Relaxed structures from a DFT study of atomic O adsorbed on Ru(0001) precovered with 10.1 O per nm²

They can include metastable forms and reference structures, such as a clean host or a free molecule. Learned potentials proposed many of the starting structures, and made any amorphous part.

A slab (O17Ru100), relaxed in rev-vdW-DF2 with the first 50 atoms held:
117
Lattice="13.5531 0 0 -6.7765 11.7373 0 0 0 20" pbc="T T F"
Ru 0 1.565 6
Ru 2.711 1.565 6
Ru 5.421 1.565 6
Ru 8.132 1.565 6
Ru 10.842 1.565 6
Ru -1.355 3.912 6
Ru 1.355 3.912 6
Ru 4.066 3.912 6
Ru 6.777 3.912 6
Ru 9.487 3.912 6
Ru -2.711 6.26 6
Ru 0 6.26 6
Ru 2.711 6.26 6
Ru 5.421 6.26 6
Ru 8.132 6.26 6
Ru -4.066 8.607 6
Ru -1.355 8.607 6
Ru 1.355 8.607 6
Ru 4.066 8.607 6
Ru 6.776 8.607 6
Ru -5.421 10.955 6
Ru -2.711 10.955 6
Ru 0 10.955 6
Ru 2.711 10.955 6
Ru 5.421 10.955 6
Ru 1.355 0.782 8.138
Ru 4.066 0.782 8.138
Ru 6.777 0.782 8.138
Ru 9.487 0.782 8.138
Ru 12.198 0.782 8.138
Ru 0 3.13 8.138
Ru 2.711 3.13 8.138
Ru 5.421 3.13 8.138
Ru 8.132 3.13 8.138
Ru 10.843 3.13 8.138
Ru -1.355 5.477 8.138
Ru 1.355 5.477 8.138
Ru 4.066 5.477 8.138
Ru 6.777 5.477 8.138
Ru 9.487 5.477 8.138
Ru -2.711 7.825 8.138
Ru 0 7.825 8.138
Ru 2.711 7.825 8.138
Ru 5.421 7.825 8.138
Ru 8.132 7.825 8.138
Ru -4.066 10.172 8.138
Ru -1.355 10.172 8.138
Ru 1.355 10.172 8.138
Ru 4.066 10.172 8.138
Ru 6.777 10.172 8.138
Ru -1.342 3.908 10.249
Ru 1.368 3.893 10.238
Ru 8.125 6.234 10.248
Ru -1.363 8.629 10.242
Ru -0.012 1.571 10.313
Ru 2.727 1.557 10.266
Ru 5.41 1.56 10.267
Ru 8.142 1.562 10.268
Ru 10.842 1.561 10.26
Ru 4.062 3.888 10.303
Ru 6.779 3.923 10.271
Ru 9.497 3.919 10.338
Ru -2.714 6.269 10.252
Ru -0.001 6.257 10.296
Ru 2.709 6.258 10.273
Ru 5.439 6.259 10.267
Ru -4.051 8.596 10.299
Ru 1.355 8.604 10.272
Ru 4.088 8.632 10.252
Ru 6.769 8.6 10.296
Ru -5.425 10.947 10.27
Ru 2.725 10.948 10.287
Ru -2.686 10.967 10.25
Ru -0.018 10.953 10.306
Ru 5.405 10.964 10.258
Ru 1.314 0.802 12.369
Ru 12.266 0.772 12.441
Ru -0.005 3.147 12.426
Ru 5.386 3.121 12.449
Ru 8.164 3.142 12.449
Ru 10.851 3.121 12.432
Ru 2.721 3.179 12.427
Ru 4.069 5.436 12.362
Ru -1.387 5.458 12.406
Ru 9.486 5.495 12.436
Ru 1.38 5.579 12.435
Ru -2.666 7.801 12.425
Ru 0.1 7.795 12.441
Ru 2.627 7.782 12.441
Ru 5.379 7.803 12.423
Ru -4.146 10.113 12.425
Ru -1.318 10.143 12.424
Ru 6.877 10.149 12.442
Ru 1.329 10.188 12.368
Ru 4.059 0.766 12.475
Ru 6.759 0.758 12.453
Ru 9.473 0.792 12.479
Ru 6.784 5.492 12.472
Ru 8.133 7.929 12.45
Ru 4.081 10.143 12.495
O 2.598 1.562 13.629
O 1.382 3.992 13.641
O -2.742 10.865 13.626
O 5.413 1.556 13.695
O 8.119 1.575 13.681
O 10.896 1.575 13.67
O -1.344 3.915 13.676
O 6.784 3.906 13.657
O 5.333 6.223 13.65
O -2.705 6.258 13.684
O 8.157 6.338 13.656
O 4.025 8.538 13.664
O -1.266 8.588 13.657
O 2.609 10.897 13.659
O 5.548 10.944 13.678
O 1.357 7.039 13.828
O -5.413 9.394 13.834
